Relaxed structures: P42/mnm RuO2(100) on I4/mcm Hf2Si(001)

6 cells of RuO2(100) on 2 of Hf2Si(001), with [001] along [110]; the film is strained by +3.5% and −0.9% in the plane and −2.8% along its normal. The learned potential PET-MAD placed the film on the substrate, for up to three pairs of terminations. DFT then relaxed up to 6 Å on each side of the interface, with the rest of the substrate held and the rest of the film rigid, and the same atoms of each slab alone.

The interface (40 Hf, 72 O, 36 Ru and 20 Si atoms), relaxed in r2SCAN+rVV10:
168
Lattice="6.5379 6.5379 0 -6.5379 6.5379 0 0 0 40.32" pbc="T T F"
Si -0.002 0.005 7.423
Si -3.267 3.27 7.422
Si -0.002 6.543 7.423
Si -3.266 9.808 7.422
Hf -1.093 2.179 8.568
Hf 1.094 4.365 8.559
Hf -2.176 5.445 8.56
Hf 4.362 5.445 8.56
Hf -4.364 7.632 8.562
Hf 2.174 7.632 8.562
Hf -1.093 8.716 8.568
Hf 1.094 10.903 8.559
Si 0 0 9.872
Si -3.271 3.271 9.872
Si 3.267 3.271 9.872
Si 0 6.537 9.872
Hf 1.018 2.25 11.146
Hf -1.019 4.287 11.145
Hf -4.289 5.52 11.148
Hf 2.249 5.52 11.148
Hf -2.252 7.557 11.144
Hf 4.286 7.557 11.144
Hf 1.018 8.788 11.146
Hf -1.019 10.824 11.145
Si 0 0 12.457
Si -3.269 3.269 12.457
Si 3.269 3.269 12.457
Si 0 6.538 12.457
Hf -1.023 2.246 13.747
Hf 1.023 4.292 13.747
Hf -2.246 5.515 13.747
Hf 4.292 5.515 13.747
Hf -4.292 7.561 13.747
Hf 2.246 7.561 13.747
Hf -1.023 8.784 13.747
Hf 1.023 10.829 13.747
Si -0.003 0.013 15.014
Si -3.262 3.261 15.003
Si 3.287 3.289 14.985
Si -0.007 6.507 14.986
Hf 1.029 2.317 16.208
Hf -4.333 5.457 16.23
Hf 0.99 8.752 16.223
Hf -2.186 7.596 16.333
Hf -1.014 10.852 16.307
Hf -1.065 4.306 16.351
Hf 2.205 5.5 16.392
Hf 4.32 7.633 16.351
Si 0.043 0.062 17.449
Si -3.197 9.853 17.485
Si -0.053 6.495 17.688
Si 3.193 9.795 17.693
O -2.453 7.353 18.423
O 2.423 5.587 18.634
Hf -4.387 7.848 18.776
Hf 4.409 5.518 18.885
Hf 2.027 7.585 18.931
Hf -2.278 5.387 19.043
Hf -1.129 8.761 19.331
Hf 0.925 4.402 19.425
Hf -1.483 2.052 19.568
O 0.859 9.294 19.631
Hf 0.925 11.269 19.563
O -4.104 6.063 19.729
O 1.329 2.558 20.137
O 5.729 6.706 20.117
Ru -0.189 6.553 20.457
Ru 2.676 9.314 20.657
Ru -3.261 9.592 20.727
O 1.803 7.162 20.846
Ru -5.387 7.221 21.05
Ru -1.321 11.404 21.135
Ru -1.672 4.424 21.232
O 0.244 4.394 21.436
O -1.317 9.507 21.363
O -2.106 2.352 21.534
O 0.793 11.87 21.62
O -3.608 7.748 21.751
O -3.096 5.063 22.293
O -0.802 7.152 22.261
O 1.439 9.4 22.332
O 0.265 1.75 22.366
O 2.534 3.937 22.388
O 4.582 6.199 22.368
Ru -2.564 6.779 23.112
Ru -0.316 8.835 23.124
Ru 0.798 3.496 23.159
Ru 2.959 5.635 23.218
Ru 5.108 7.878 23.198
Ru 1.794 11.076 23.197
O -0.98 3.078 24.008
O 1.196 5.238 24.003
O -4.308 6.304 24.001
O 3.341 7.431 23.995
O -2.07 8.486 23.985
O 0.063 10.604 23.998
O -1.553 5.768 24.428
O 1.726 2.487 24.484
O 3.928 4.66 24.488
O 6.075 6.85 24.484
O 0.657 7.925 24.462
O 2.829 10.123 24.484
Ru -2.008 4.065 25.335
Ru 0.16 6.233 25.33
Ru -5.282 7.322 25.335
Ru 2.35 8.415 25.339
Ru -3.093 9.487 25.33
Ru -0.912 11.675 25.337
O -0.32 4.541 26.249
O 1.859 6.721 26.249
O -3.589 7.81 26.249
O 4.038 8.9 26.249
O -1.41 9.989 26.249
O 0.769 12.169 26.249
O 0.223 1.821 26.585
O 2.402 4.001 26.585
O -3.046 5.09 26.585
O 4.581 6.18 26.585
O -0.867 7.27 26.585
O 1.312 9.449 26.585
Ru 0.725 3.489 27.506
Ru 2.904 5.668 27.506
Ru -2.544 6.757 27.506
Ru 5.084 7.847 27.506
Ru -0.365 8.937 27.506
Ru 1.815 11.116 27.506
O -0.963 2.997 28.408
O 1.217 5.176 28.408
O -4.231 6.266 28.408
O 3.396 7.356 28.408
O -2.052 8.445 28.408
O 0.127 10.624 28.408
O 1.763 2.452 28.786
O 3.942 4.632 28.786
O -1.506 5.721 28.786
O 6.121 6.811 28.786
O 0.673 7.901 28.786
O 2.852 10.08 28.786
Ru -1.994 4.029 29.688
Ru 0.185 6.209 29.688
Ru -5.263 7.298 29.688
Ru 2.364 8.388 29.688
Ru -3.084 9.478 29.688
Ru -0.905 11.657 29.688
O -0.306 4.52 30.603
O 1.874 6.699 30.603
O -3.575 7.789 30.603
O 4.053 8.878 30.603
O -1.395 9.968 30.603
O 0.784 12.147 30.603
O 0.272 1.762 31.018
O 2.451 3.941 31.018
O -2.997 5.031 31.018
O 4.631 6.121 31.018
O -0.818 7.21 31.018
O 1.362 9.39 31.018
Ru 0.672 3.544 31.879
Ru 2.851 5.723 31.879
Ru -2.597 6.813 31.879
Ru 5.03 7.902 31.879
Ru -0.418 8.992 31.879
Ru 1.761 11.171 31.879
O -0.788 2.822 32.846
O 1.391 5.001 32.846
O -4.057 6.091 32.846
O 3.571 7.181 32.846
O -1.878 8.27 32.846
O 0.302 10.45 32.846

The strained slab of P42/mnm RuO2(100) alone (72 O and 36 Ru atoms), relaxed in r2SCAN+rVV10:
108
Lattice="6.5379 6.5379 0 -6.5379 6.5379 0 0 0 25.92" pbc="T T F"
O 1.958 2.291 6.536
O 4.137 4.47 6.536
O -1.311 5.56 6.536
O 6.316 6.65 6.536
O 0.868 7.739 6.536
O 3.047 9.919 6.536
Ru -2.045 4.115 7.511
Ru 0.134 6.294 7.511
Ru -5.314 7.384 7.511
Ru 2.313 8.473 7.511
Ru -3.135 9.563 7.511
Ru -0.956 11.742 7.511
O -0.256 4.504 8.367
O 1.923 6.684 8.367
O -3.525 7.773 8.367
O 4.102 8.863 8.367
O -1.346 9.953 8.367
O 0.834 12.132 8.367
O 0.248 1.822 8.794
O 2.427 4.001 8.794
O -3.021 5.091 8.794
O 4.606 6.181 8.794
O -0.842 7.27 8.794
O 1.338 9.45 8.794
Ru 0.732 3.517 9.698
Ru 2.912 5.696 9.698
Ru -2.537 6.786 9.698
Ru 5.091 7.875 9.698
Ru -0.357 8.965 9.698
Ru 1.822 11.144 9.698
O -0.973 3.043 10.591
O 1.207 5.222 10.591
O -4.242 6.312 10.591
O 3.386 7.401 10.591
O -2.062 8.491 10.591
O 0.117 10.67 10.591
O 1.751 2.498 10.982
O 3.93 4.678 10.982
O -1.518 5.767 10.982
O 6.109 6.857 10.982
O 0.661 7.947 10.982
O 2.841 10.126 10.982
Ru -2.004 4.074 11.884
Ru 0.176 6.254 11.884
Ru -5.273 7.343 11.884
Ru 2.355 8.433 11.884
Ru -3.094 9.523 11.884
Ru -0.914 11.702 11.884
O -0.316 4.565 12.79
O 1.863 6.745 12.79
O -3.585 7.834 12.79
O 4.043 8.924 12.79
O -1.406 10.014 12.79
O 0.774 12.193 12.79
O 0.227 1.845 13.126
O 2.406 4.025 13.126
O -3.042 5.114 13.126
O 4.585 6.204 13.126
O -0.863 7.294 13.126
O 1.316 9.473 13.126
Ru 0.729 3.512 14.047
Ru 2.909 5.692 14.047
Ru -2.54 6.781 14.047
Ru 5.088 7.871 14.047
Ru -0.36 8.961 14.047
Ru 1.819 11.14 14.047
O -0.958 3.021 14.949
O 1.221 5.2 14.949
O -4.227 6.29 14.949
O 3.4 7.38 14.949
O -2.048 8.469 14.949
O 0.131 10.649 14.949
O 1.767 2.476 15.327
O 3.946 4.656 15.327
O -1.502 5.745 15.327
O 6.125 6.835 15.327
O 0.677 7.925 15.327
O 2.857 10.104 15.327
Ru -1.99 4.053 16.229
Ru 0.189 6.233 16.229
Ru -5.259 7.322 16.229
Ru 2.368 8.412 16.229
Ru -3.08 9.502 16.229
Ru -0.901 11.681 16.229
O -0.301 4.544 17.144
O 1.878 6.723 17.144
O -3.57 7.813 17.144
O 4.057 8.902 17.144
O -1.391 9.992 17.144
O 0.788 12.171 17.144
O 0.276 1.786 17.559
O 2.456 3.965 17.559
O -2.992 5.055 17.559
O 4.635 6.145 17.559
O -0.813 7.234 17.559
O 1.366 9.414 17.559
Ru 0.676 3.568 18.42
Ru 2.855 5.747 18.42
Ru -2.593 6.837 18.42
Ru 5.035 7.926 18.42
Ru -0.414 9.016 18.42
Ru 1.766 11.195 18.42
O -0.784 2.846 19.387
O 1.396 5.025 19.387
O -4.053 6.115 19.387
O 3.575 7.205 19.387
O -1.873 8.294 19.387
O 0.306 10.473 19.387

The interface (40 Hf, 72 O, 36 Ru and 20 Si atoms), relaxed in r2SCAN+rVV10:
168
Lattice="6.5379 6.5379 0 -6.5379 6.5379 0 0 0 40.32" pbc="T T F"
Si -3.263 3.272 7.239
Si -3.263 9.809 7.239
Hf -1.093 2.21 8.457
Hf 1.098 4.335 8.45
Hf -2.211 5.446 8.456
Hf 4.327 5.446 8.456
Hf -4.334 7.634 8.451
Hf 2.204 7.634 8.451
Hf -1.093 8.748 8.457
Hf 1.098 10.873 8.45
Si 0.001 0 9.649
Si 0.001 6.538 9.649
Si -3.27 3.27 9.71
Si 3.268 3.27 9.71
Hf 1.019 2.244 10.954
Hf -1.017 4.294 10.953
Hf -4.294 5.521 10.956
Hf 2.244 5.521 10.956
Hf -2.245 7.556 10.951
Hf 4.293 7.556 10.951
Hf 1.019 8.781 10.954
Hf -1.017 10.832 10.953
Si 0.001 0 12.249
Si 0.001 6.538 12.249
Si -3.267 3.269 12.283
Si -3.267 9.807 12.283
Hf -1.023 2.246 13.556
Hf 1.023 4.292 13.556
Hf -2.246 5.515 13.556
Hf 4.292 5.515 13.556
Hf -4.292 7.561 13.556
Hf 2.246 7.561 13.556
Hf -1.023 8.784 13.556
Hf 1.023 10.829 13.556
Si 3.279 3.279 14.848
Si -6.514 6.521 14.84
Si -0.027 6.554 14.816
Si 3.268 9.801 14.821
Hf -1.021 4.29 16.011
Hf 2.221 5.533 16.042
Hf 4.32 7.547 16.013
Hf 1.022 2.263 16.1
Hf -4.292 5.489 16.14
Hf -2.313 7.575 16.125
Hf 1.04 8.747 16.139
Hf -1.028 10.852 16.214
Si -3.172 3.238 17.333
Si -0.103 6.51 17.29
Si 3.25 3.316 17.374
Si -6.493 6.554 17.463
Hf -1.033 2.272 18.732
Hf 1.136 4.537 18.745
Hf -1.11 8.607 18.691
Hf 1.264 10.576 18.706
Hf 2.22 7.522 18.809
Hf -4.483 7.845 18.839
Hf -2.278 5.479 18.922
O -0.772 4.196 19.553
Hf 5.122 5.482 19.621
O 4.085 7.334 19.716
O 1.149 6.223 19.895
O -3.689 6.54 20.105
O -1.835 9.95 20.155
Si 3.017 3.517 20.312
O 0.308 11.203 20.38
Si 2.828 9.353 20.784
Ru 2.921 5.867 20.893
Ru -0.881 1.292 21.094
Ru 0.503 3.358 21.051
Ru -4.324 4.963 21.136
Ru -0.084 9.274 21.073
Ru -1.913 7.176 21.167
O 4.893 5.937 21.692
O -2.531 5.279 21.839
O 2.633 3.945 21.881
O 4.1 8.972 21.879
O 0.701 1.676 22.033
O -0.302 7.475 21.974
O 1.684 9.543 22.028
O -0.011 4.728 22.326
O 2.254 6.894 22.523
O -3.219 7.902 22.456
O -5.433 5.726 22.583
O -1.042 10.037 22.612
Ru -1.687 4.214 23.258
Ru 0.593 6.34 23.36
Ru -4.888 7.374 23.431
Ru -2.751 9.56 23.413
Ru -0.596 11.744 23.388
Ru 2.74 8.491 23.48
O -3.345 3.715 24.238
O -1.156 5.852 24.196
O -0.111 0.393 24.263
O 2.08 2.571 24.28
O 4.23 4.755 24.255
O 1.043 8.006 24.339
O -0.662 3.13 24.557
O 1.546 5.279 24.628
O -3.879 6.364 24.678
O 3.762 7.466 24.667
O -1.719 8.558 24.657
O 0.442 10.769 24.677
Ru -1.112 1.44 25.536
Ru 1.04 3.609 25.53
Ru -2.193 6.863 25.546
Ru -0.032 9.062 25.549
Ru -4.387 4.699 25.554
Ru 3.237 5.78 25.553
O 0.566 1.921 26.459
O 2.745 4.1 26.459
O -2.704 5.19 26.459
O 4.924 6.28 26.459
O -0.524 7.369 26.459
O 1.655 9.549 26.459
O -2.161 2.47 26.796
O 0.019 4.65 26.796
O -5.43 5.739 26.796
O 2.198 6.829 26.796
O -3.25 7.919 26.796
O -1.071 10.098 26.796
Ru -1.658 4.137 27.717
Ru 0.521 6.317 27.717
Ru -4.927 7.406 27.717
Ru 2.7 8.496 27.717
Ru -2.748 9.585 27.717
Ru -0.569 11.765 27.717
O -0.077 0.377 28.619
O 2.103 2.556 28.619
O -3.346 3.646 28.619
O 4.282 4.735 28.619
O -1.167 5.825 28.619
O 1.013 8.004 28.619
O -0.62 3.101 28.997
O 1.559 5.28 28.997
O -3.889 6.37 28.997
O 3.738 7.46 28.997
O -1.71 8.549 28.997
O 0.469 10.729 28.997
Ru -1.109 1.409 29.899
Ru 1.071 3.588 29.899
Ru -4.378 4.678 29.899
Ru 3.25 5.768 29.899
Ru -2.198 6.857 29.899
Ru -0.019 9.037 29.899
O 0.58 1.9 30.814
O 2.759 4.079 30.814
O -2.689 5.168 30.814
O 4.939 6.258 30.814
O -0.51 7.348 30.814
O 1.67 9.527 30.814
O -2.111 2.411 31.229
O 0.068 4.59 31.229
O -5.38 5.68 31.229
O 2.248 6.77 31.229
O -3.201 7.859 31.229
O -1.021 10.039 31.229
Ru -1.712 4.192 32.09
Ru 0.468 6.372 32.09
Ru -4.98 7.461 32.09
Ru 2.647 8.551 32.09
Ru -2.801 9.641 32.09
Ru -0.622 11.82 32.09
O 0.098 0.202 33.057
O 2.277 2.381 33.057
O -3.171 3.471 33.057
O 4.457 4.561 33.057
O -0.992 5.65 33.057
O 1.188 7.829 33.057
